Relaxed structures: Pa-3 PdAs2(100) on Fm-3m Au(100)

2 cells of PdAs2(100) on 9 of Au(100), with [01-1] along [011]; the film is strained by +2.6% and +2.6% in the plane and −1.3% along its normal. The learned potential PET-MAD placed the film on the substrate, for up to three pairs of terminations. DFT then relaxed up to 6 Å on each side of the interface, with the rest of the substrate held and the rest of the film rigid, and the same atoms of each slab alone.

The interface (32 As, 54 Au and 16 Pd atoms), relaxed in r2SCAN+rVV10:
102
Lattice="8.722 0 0 0 8.722 0 0 0 35.84" pbc="T T F"
Au 1.456 1.448 7.029
Au 4.364 1.448 7.029
Au 7.271 1.448 7.029
Au 1.456 4.355 7.029
Au 4.364 4.355 7.029
Au 7.271 4.355 7.029
Au 1.456 7.262 7.029
Au 4.364 7.262 7.029
Au 7.271 7.262 7.029
Au 0.001 2.9 9.066
Au 2.908 2.9 9.066
Au 5.816 2.9 9.066
Au 0.001 5.807 9.066
Au 2.908 5.807 9.066
Au 5.816 5.807 9.066
Au 0.001 8.715 9.066
Au 2.908 8.715 9.066
Au 5.816 8.715 9.066
Au 1.46 1.457 11.133
Au 4.368 1.457 11.133
Au 7.275 1.457 11.133
Au 1.46 4.364 11.133
Au 4.368 4.364 11.133
Au 7.275 4.364 11.133
Au 1.46 7.271 11.133
Au 4.368 7.271 11.133
Au 7.275 7.271 11.133
Au 2.919 2.912 13.181
Au 5.819 2.913 13.165
Au 8.719 2.896 13.162
Au 2.907 5.833 13.183
Au 5.807 5.812 13.176
Au 8.715 5.814 13.185
Au 0.018 8.716 13.168
Au 2.907 8.713 13.185
Au 5.822 8.71 13.184
Au 4.369 1.43 15.188
Au 7.303 1.434 15.229
Au 1.431 1.451 15.239
Au 7.27 4.306 15.209
Au 1.428 4.358 15.191
Au 4.343 4.378 15.214
Au 7.289 7.274 15.203
Au 1.454 7.275 15.289
Au 4.347 7.274 15.254
Au 2.888 2.955 17.131
Au 5.796 2.909 17.245
Au 8.648 5.757 17.177
Au 5.865 8.676 17.235
Au 0.069 0.042 17.346
Au 2.928 0.014 17.3
Au 5.782 5.712 17.253
Au 8.626 2.87 17.434
Au 2.971 5.872 17.367
As 1.206 5.886 19.336
As 6.52 6.989 19.316
As 5.481 1.508 19.356
As 2.325 2.613 19.481
Pd 7.656 0.433 19.914
Pd 7.689 4.836 19.897
Pd 3.312 0.445 20.015
Pd 3.313 4.803 20.032
As 0.053 2.628 20.389
As 5.506 3.693 20.524
As 1.126 8.058 20.455
As 4.416 6.996 20.55
As 6.547 0.508 22.187
As 3.246 1.579 22.249
As 2.168 4.859 22.237
As 7.6 5.927 22.16
Pd 1.063 7.06 22.843
Pd 1.034 2.676 22.859
Pd 5.441 2.704 22.871
Pd 5.412 7.037 22.866
As 7.611 3.865 23.444
As 8.607 0.493 23.452
As 4.26 4.857 23.468
As 3.25 8.206 23.465
As 5.436 1.65 25.185
As 2.083 2.661 25.19
As 1.075 6.011 25.185
As 6.444 7.022 25.19
Pd 7.576 0.425 25.765
Pd 3.31 0.522 25.766
Pd 3.215 4.787 25.765
Pd 7.671 4.883 25.766
As 8.586 2.639 26.336
As 5.458 3.87 26.336
As 4.225 7 26.336
As 1.097 8.231 26.336
As 3.993 0.909 28.254
As 2.824 4.097 28.252
As 8.354 5.27 28.254
As 7.185 8.458 28.252
Pd 1.879 1.908 28.765
Pd 6.183 1.851 28.755
As 8.399 2.875 28.781
As 5.216 4.056 28.782
Pd 1.822 6.212 28.755
Pd 6.24 6.269 28.765
As 4.038 7.236 28.781
As 0.855 8.417 28.782

The strained slab of Pa-3 PdAs2(100) alone (32 As and 16 Pd atoms), relaxed in r2SCAN+rVV10:
48
Lattice="8.722 0 0 0 8.722 0 0 0 22.4" pbc="T T F"
As 6.201 0.695 6.671
As 3.023 1.878 6.672
As 1.839 5.056 6.671
As 7.384 6.24 6.672
Pd 8.346 4.037 6.787
Pd 4.041 4.094 6.787
Pd 3.986 8.399 6.787
Pd 8.403 8.455 6.787
As 0.64 1.929 7.281
As 6.15 3.078 7.28
As 5.001 6.289 7.281
As 1.79 7.439 7.28
As 6.445 0.413 9.139
As 3.305 1.636 9.139
As 2.084 4.774 9.139
As 7.667 5.997 9.139
Pd 1.069 2.556 9.753
Pd 5.524 2.65 9.752
Pd 5.431 6.917 9.753
Pd 1.164 7.011 9.752
As 8.64 0.422 10.295
As 7.658 3.802 10.295
As 4.279 4.783 10.294
As 3.298 8.162 10.295
As 5.463 1.606 12.065
As 2.111 2.617 12.069
As 1.102 5.967 12.065
As 6.472 6.978 12.069
Pd 7.603 0.381 12.644
Pd 3.338 0.477 12.646
Pd 3.242 4.742 12.644
Pd 7.699 4.838 12.646
As 8.613 2.595 13.215
As 5.486 3.825 13.215
As 4.252 6.956 13.215
As 1.125 8.186 13.215
As 4.02 0.864 15.134
As 2.851 4.052 15.131
As 8.381 5.225 15.134
As 7.212 8.413 15.131
Pd 6.211 1.807 15.634
Pd 1.906 1.863 15.645
Pd 1.85 6.168 15.634
Pd 6.268 6.224 15.645
As 8.426 2.83 15.66
As 5.244 4.011 15.662
As 4.065 7.191 15.66
As 0.883 8.372 15.662
